Relaxed structures: Si0.53125Ge0.46875/Si on Si0.5Ge0.5(001)

Each layer is strained to the substrate's lattice, and an alloy is one quasirandom cell.

A superlattice of the two layers (Ge21Si75), relaxed in r2SCAN:
96
Lattice="7.8362 0 0 0 7.8362 0 0 0 32.5888" pbc="T T T"
Ge 0.024 0.005 0.695
Ge 0.024 3.912 0.694
Si 3.894 3.923 0.686
Si 3.894 7.83 0.699
Si 1.99 3.918 2.072
Ge 5.844 3.918 2.086
Si 1.984 7.835 2.082
Ge 5.85 7.835 2.097
Si 1.995 1.963 3.41
Si 1.949 5.872 3.41
Si 5.843 1.963 3.47
Si 5.888 5.871 3.471
Ge 0.017 1.986 4.785
Si 3.902 1.96 4.811
Si 0.017 5.85 4.777
Ge 3.902 5.876 4.821
Si 3.888 0.03 6.174
Si 0.03 3.948 6.172
Si 3.888 3.888 6.174
Ge 0.031 7.804 6.173
Si 1.964 3.918 7.528
Ge 5.873 3.918 7.529
Si 1.988 0.001 7.551
Ge 5.846 0.001 7.554
Ge 1.94 1.964 8.923
Ge 2.004 5.873 8.922
Ge 5.896 1.965 8.985
Ge 5.833 5.872 8.985
Si 0.019 1.96 10.34
Ge 0.019 5.877 10.338
Ge 3.898 1.966 10.392
Si 3.898 5.871 10.391
Ge 0.035 0.031 11.743
Ge 0.035 3.888 11.745
Si 3.886 7.807 11.744
Si 3.885 3.947 11.755
Si 1.987 -0.001 13.138
Ge 5.85 -0.001 13.128
Si 1.985 3.919 13.142
Ge 5.852 3.919 13.132
Si 2 1.958 14.473
Si 5.84 1.958 14.509
Si 1.94 5.878 14.474
Si 5.9 5.878 14.509
Ge 0.009 1.958 15.836
Si 0.009 5.879 15.848
Si 3.912 1.959 15.866
Ge 3.912 5.878 15.857
Si 3.914 0.022 17.222
Si 0.005 3.94 17.207
Si 3.914 3.896 17.221
Si 0.005 7.815 17.209
Si 5.881 0 18.545
Si 5.881 3.918 18.544
Si 1.957 0 18.554
Si 1.957 3.918 18.553
Si 1.952 1.959 19.89
Si 5.884 1.959 19.884
Si 1.962 5.877 19.89
Si 5.875 5.877 19.884
Si 3.919 1.959 21.219
Si 7.835 1.959 21.23
Si 3.919 5.877 21.227
Si 7.835 5.877 21.222
Si 3.919 0.002 22.562
Si -0.001 3.92 22.563
Si 3.919 3.917 22.562
Si -0.001 7.835 22.563
Si 1.958 0 23.9
Si 5.877 0 23.9
Si 1.958 3.918 23.9
Si 5.877 3.918 23.9
Si 1.957 1.959 25.239
Si 5.878 1.959 25.237
Si 1.958 5.877 25.239
Si 5.877 5.877 25.237
Si 3.919 1.959 26.573
Si 7.834 1.959 26.578
Si 3.919 5.877 26.572
Si 7.834 5.877 26.579
Si 7.833 0 27.917
Si 3.92 3.919 27.908
Si 7.833 3.917 27.919
Si 3.92 7.835 27.907
Si 1.963 0 29.244
Si 1.964 3.918 29.246
Si 5.871 0 29.255
Si 5.871 3.918 29.257
Si 1.968 1.957 30.581
Si 5.866 1.958 30.596
Si 1.964 5.878 30.581
Si 5.87 5.878 30.596
Si 0.005 1.958 31.898
Si 3.91 1.956 31.948
Si 0.005 5.877 31.908
Si 3.91 5.879 31.939
